Relaxed structures: Pnma CaSnO3(100) on I-42d CuGaSe2(110)

2 cells of CaSnO3(100) on 2 of CuGaSe2(110), with [010] along [1-10]; the film is strained by +0.3% and +0.2% in the plane and −0.1% along its normal. The learned potential PET-MAD placed the film on the substrate, for up to three pairs of terminations. DFT then relaxed up to 6 Å on each side of the interface, with the rest of the substrate held and the rest of the film rigid, and the same atoms of each slab alone.

The interface (28 Ca, 24 Cu, 24 Ga, 84 O, 48 Se and 28 Sn atoms), relaxed in r2SCAN+rVV10:
236
Lattice="4.6083 6.4309 0 -8.9742 6.4309 0 0 0 56" pbc="T T F"
Se -3.401 2.473 6.589
Se -5.584 8.904 6.589
Se -7.938 5.701 6.931
Se -1.146 5.7 6.931
Cu -1.494 3.41 7.534
Ga -5.898 6.819 7.509
Ga 0.893 6.819 7.509
Cu -3.676 9.841 7.534
Cu -6.474 9.459 8.731
Cu 0.317 9.459 8.731
Se 0.098 2.423 8.944
Se -4.485 5.522 8.939
Se 2.306 5.522 8.939
Ga -2.25 6.434 8.928
Ga 4.541 6.435 8.928
Se -2.085 8.853 8.944
Ga -1.067 3.226 10.899
Se -7.863 5.647 10.919
Se -1.071 5.647 10.919
Cu -5.586 6.423 10.884
Cu 1.205 6.423 10.884
Se -5.537 8.832 10.875
Se 1.254 8.832 10.875
Ga -3.25 9.657 10.899
Cu 0 0 12.878
Se 0.021 2.399 12.893
Ga -4.487 3.215 12.878
Ga 2.304 3.215 12.878
Se -4.448 5.639 12.862
Se 2.343 5.639 12.862
Cu -2.183 6.431 12.878
Se -2.161 8.83 12.893
Se -1.07 5.615 14.84
Se -3.253 12.045 14.84
Se -3.356 2.424 14.871
Cu -1.091 3.215 14.855
Ga -5.579 6.431 14.855
Ga 1.213 6.431 14.855
Se -5.539 8.855 14.871
Cu -3.274 9.646 14.855
Ga 0 0 16.833
Se 0.039 2.424 16.818
Cu -4.487 3.215 16.833
Cu 2.304 3.215 16.833
Se -4.466 5.615 16.849
Se 2.326 5.615 16.849
Ga -2.183 6.431 16.833
Se -2.144 8.855 16.818
Ga -1.091 3.215 18.811
Se -7.843 5.639 18.826
Se -1.052 5.639 18.826
Cu -5.579 6.431 18.811
Cu 1.213 6.431 18.811
Se -5.557 8.83 18.796
Se 1.234 8.83 18.796
Ga -3.274 9.646 18.811
Cu 0 0 20.789
Se 0.021 2.399 20.804
Ga -4.487 3.215 20.789
Ga 2.304 3.215 20.789
Se -4.448 5.639 20.774
Se 2.343 5.639 20.774
Cu -2.183 6.431 20.789
Se -2.161 8.83 20.804
Se -3.356 2.424 22.782
Cu -1.091 3.215 22.767
Se -1.07 5.615 22.752
Ga -5.579 6.431 22.767
Ga 1.213 6.431 22.767
Se -5.539 8.855 22.782
Cu -3.274 9.646 22.767
Se -3.253 12.045 22.752
Se 0.044 2.429 24.732
Cu -4.477 3.25 24.735
Se 2.34 5.588 24.733
Se -2.112 8.85 24.688
Se -4.482 5.633 24.787
Ga -8.965 6.432 24.759
Ga -2.189 6.418 24.755
Cu -6.667 9.627 24.75
Se 1.278 8.78 26.643
Ga -3.264 9.655 26.644
Ga -1.061 3.221 26.737
Cu 1.182 6.383 26.653
Se -5.523 8.772 26.682
Se -7.878 5.648 26.781
Se -1.087 5.646 26.776
Cu -5.582 6.357 26.826
Se -2.227 8.86 28.644
Ga 0.118 9.552 28.573
Ga -6.494 9.847 28.58
Se 0.138 2.44 28.726
Se 2.196 5.761 28.692
Se -4.497 5.532 28.809
Cu -2.27 6.431 28.802
Cu 4.484 6.433 28.81
O 0.874 8.937 30.2
O -5.753 9.203 30.207
O -1.082 5.876 30.401
O -3.478 12.007 30.404
Ca -1.527 3.61 30.963
Ca -6.097 6.746 30.959
Ca 0.861 6.711 31.372
Ca -3.628 9.909 31.4
Sn 4.256 6.639 31.549
Sn -4.824 3.482 31.609
Sn 1.97 3.493 31.626
Sn -2.481 6.699 31.555
O -1.753 8.61 31.56
O 2.703 5.348 31.7
O 1.161 1.625 31.766
O -3.282 4.798 31.839
O -1.637 1.611 32.31
O -4.213 7.487 32.306
O 0.25 4.203 32.403
O -6.063 4.86 32.405
O -1.542 6.358 33.309
O 0.437 9.008 33.258
O -5.972 9.54 33.277
O -4.051 12.325 33.307
O 1.324 6.36 34.003
O -3.153 9.58 33.968
Ca 0.87 1.808 34.101
Ca -3.598 5.041 34.122
Sn -7.048 5.051 34.225
Sn -0.243 5.075 34.224
Sn 2.06 8.249 34.21
Sn -4.705 8.274 34.215
O -1.785 3.717 34.479
O -6.258 6.945 34.478
Ca 3.184 5.034 34.55
Ca -1.292 8.25 34.57
O -0.961 1.203 35.38
O 0.872 3.757 35.379
O -5.448 4.41 35.379
O -3.615 6.976 35.385
O -0.873 6.035 35.94
O 0.933 8.554 35.94
O -5.36 9.251 35.94
O -3.554 11.769 35.94
Ca -1.323 3.398 36.78
Ca -5.81 6.614 36.78
O 2.698 5.383 36.867
O -1.789 8.598 36.867
Sn -0.294 0.227 37.083
Sn -4.781 3.442 37.083
Sn 2.011 3.441 37.084
Sn -2.476 6.657 37.084
O -3.162 4.714 37.3
O -7.649 7.929 37.3
Ca 0.858 6.699 37.385
Ca -3.629 9.915 37.385
O -1.401 1.545 38.224
O 0.406 4.064 38.225
O -5.888 4.761 38.224
O -4.081 7.279 38.225
O -1.337 6.368 38.778
O 0.466 8.886 38.778
O -5.824 9.584 38.778
O -4.021 12.102 38.778
Ca 0.796 1.877 39.618
Ca -3.691 5.093 39.618
O 1.385 6.322 39.704
O -3.102 9.537 39.704
Sn -2.537 1.834 39.92
Sn -7.024 5.049 39.92
Sn -0.233 5.048 39.921
Sn -4.72 8.264 39.921
O -1.851 3.777 40.138
O -6.338 6.992 40.138
Ca 3.225 5.006 40.223
Ca -1.262 8.221 40.223
O -0.933 1.213 41.065
O 0.874 3.729 41.063
O -5.42 4.429 41.065
O -3.613 6.945 41.063
O -0.873 6.035 41.616
O 0.933 8.554 41.616
O -5.36 9.251 41.616
O -3.554 11.769 41.616
Ca -1.323 3.398 42.456
O 2.698 5.383 42.543
Ca -5.81 6.614 42.456
O -1.789 8.598 42.543
Sn -0.294 0.227 42.76
Sn -4.781 3.442 42.76
Sn 2.011 3.441 42.76
Sn -2.476 6.657 42.76
O -3.162 4.714 42.976
O -7.649 7.929 42.976
Ca 0.858 6.699 43.061
Ca -3.629 9.915 43.061
O -1.401 1.545 43.9
O 0.406 4.064 43.901
O -5.888 4.761 43.9
O -4.081 7.279 43.901
O -1.316 6.352 44.45
O 0.489 8.871 44.45
O -5.803 9.568 44.45
O -3.999 12.087 44.45
Ca 0.825 1.856 45.229
Ca -3.662 5.071 45.229
O 1.366 6.336 45.456
O -3.121 9.551 45.456
Sn -2.519 1.847 45.62
Sn -0.24 5.027 45.622
Sn -7.006 5.062 45.62
Sn -4.727 8.242 45.622
O -1.839 3.766 45.87
Ca 3.241 4.993 45.88
O -6.326 6.981 45.87
Ca -1.246 8.209 45.88
O -0.869 1.103 46.571
O 0.992 3.7 46.575
O -5.356 4.319 46.571
O -3.495 6.915 46.575
O -0.842 5.954 47.395
O 1.014 8.547 47.392
O -5.329 9.17 47.395
O -3.473 11.762 47.392
Sn -0.272 0.32 48.326
Sn 1.929 3.39 48.328
Sn -4.759 3.535 48.326
O 2.947 5.204 48.274
Sn -2.558 6.606 48.328
O -1.54 8.419 48.274
Ca -1.289 3.373 48.371
Ca -5.776 6.588 48.371
O -3.092 4.664 48.699
Ca 1.112 6.517 48.737
O -7.579 7.879 48.699
Ca -3.375 9.732 48.737
O -1.582 1.317 49.375
O 0.562 4.306 49.378
O -6.069 4.533 49.375
O -3.925 7.522 49.378

The strained slab of Pnma CaSnO3(100) alone (28 Ca, 84 O and 28 Sn atoms), relaxed in r2SCAN+rVV10:
140
Lattice="4.6083 6.4309 0 -8.9742 6.4309 0 0 0 32" pbc="T T F"
O -0.998 5.76 6.554
O 1.146 8.755 6.551
O -5.486 8.975 6.553
O -3.341 11.969 6.552
Ca -1.542 3.548 7.177
O 2.673 5.394 7.236
Ca -6.029 6.763 7.177
O -1.814 8.61 7.236
Ca 0.863 6.695 7.539
Ca -3.625 9.908 7.539
O 1.099 1.655 7.643
Sn 2.123 3.46 7.6
O -3.387 4.871 7.643
Sn 4.328 6.536 7.6
Sn -2.363 6.676 7.6
Sn -0.159 9.752 7.599
O -1.448 1.52 8.53
O 0.409 4.108 8.532
O -5.934 4.736 8.531
O -4.078 7.325 8.531
O -1.438 6.364 9.355
O 0.433 8.973 9.353
O -5.924 9.58 9.354
O -4.054 12.189 9.354
Ca 0.809 1.864 10.04
Ca -3.678 5.08 10.04
O 1.401 6.305 10.052
O -3.086 9.521 10.052
Sn -0.195 5.043 10.3
Sn 2.083 8.223 10.3
Sn -4.682 8.258 10.3
Sn -2.403 11.439 10.3
O -1.799 3.732 10.466
O -6.286 6.948 10.466
Ca 3.23 4.995 10.698
Ca -1.257 8.211 10.698
O -0.926 1.2 11.473
O 0.879 3.72 11.475
O -5.413 4.415 11.473
O -3.608 6.935 11.475
O -0.843 6.008 12.02
O 0.963 8.527 12.021
O -5.33 9.223 12.02
O -3.524 11.742 12.021
Ca -1.293 3.371 12.861
O 2.728 5.356 12.947
Ca -5.78 6.586 12.861
O -1.759 8.571 12.947
Sn -0.264 0.199 13.164
Sn -4.751 3.415 13.164
Sn 2.041 3.414 13.165
Sn -2.446 6.629 13.165
O -3.132 4.686 13.38
O -7.619 7.902 13.38
Ca 0.888 6.672 13.465
Ca -3.599 9.887 13.465
O -1.371 1.518 14.305
O 0.436 4.036 14.306
O -5.858 4.733 14.305
O -4.051 7.252 14.306
O -1.307 6.341 14.859
O 0.496 8.859 14.859
O -5.794 9.556 14.859
O -3.991 12.075 14.859
Ca 0.826 1.85 15.699
Ca -3.661 5.065 15.699
O 1.415 6.294 15.785
O -3.072 9.51 15.785
Sn -2.507 1.806 16.001
Sn -6.994 5.022 16.001
Sn -0.203 5.021 16.002
Sn -4.69 8.236 16.002
O -1.821 3.749 16.219
O -6.308 6.965 16.219
Ca 3.255 4.978 16.304
Ca -1.232 8.194 16.304
O -0.903 1.186 17.145
O 0.904 3.702 17.144
O -5.39 4.401 17.145
O -3.583 6.917 17.144
O -0.843 6.008 17.697
O 0.963 8.527 17.697
O -5.33 9.223 17.697
O -3.524 11.742 17.697
Ca -1.293 3.371 18.537
Ca -5.78 6.586 18.537
O 2.728 5.356 18.624
O -1.759 8.571 18.624
Sn -0.264 0.199 18.84
Sn -4.751 3.415 18.84
Sn 2.041 3.414 18.841
Sn -2.446 6.629 18.841
O -3.132 4.686 19.057
Ca 0.888 6.672 19.142
O -7.619 7.902 19.057
Ca -3.599 9.887 19.142
O -1.371 1.518 19.981
O 0.436 4.036 19.982
O -5.858 4.733 19.981
O -4.051 7.252 19.982
O -1.285 6.325 20.531
O 0.519 8.844 20.53
O -5.773 9.54 20.531
O -3.968 12.06 20.53
Ca 0.855 1.829 21.31
Ca -3.632 5.044 21.31
O 1.397 6.308 21.537
O -3.091 9.524 21.537
Sn -2.489 1.819 21.701
Sn -6.976 5.035 21.701
Sn -0.209 4.999 21.702
Sn -4.697 8.215 21.702
O -1.808 3.738 21.951
Ca 3.271 4.966 21.961
O -6.295 6.954 21.951
Ca -1.216 8.181 21.961
O -0.839 1.076 22.652
O 1.022 3.672 22.656
O -5.326 4.292 22.652
O -3.465 6.888 22.656
O -0.812 5.927 23.476
O 1.044 8.52 23.473
O -5.299 9.142 23.476
O -3.443 11.735 23.473
Sn -0.242 0.293 24.407
Sn 1.959 3.363 24.409
Sn -4.729 3.508 24.407
O 2.977 5.176 24.355
Sn -2.528 6.578 24.409
O -1.51 8.392 24.355
Ca -1.259 3.346 24.452
Ca -5.746 6.561 24.452
O -3.062 4.636 24.78
Ca 1.142 6.49 24.818
O -7.549 7.852 24.78
Ca -3.345 9.705 24.818
O -1.552 1.29 25.456
O 0.592 4.279 25.459
O -6.039 4.505 25.456
O -3.895 7.494 25.459
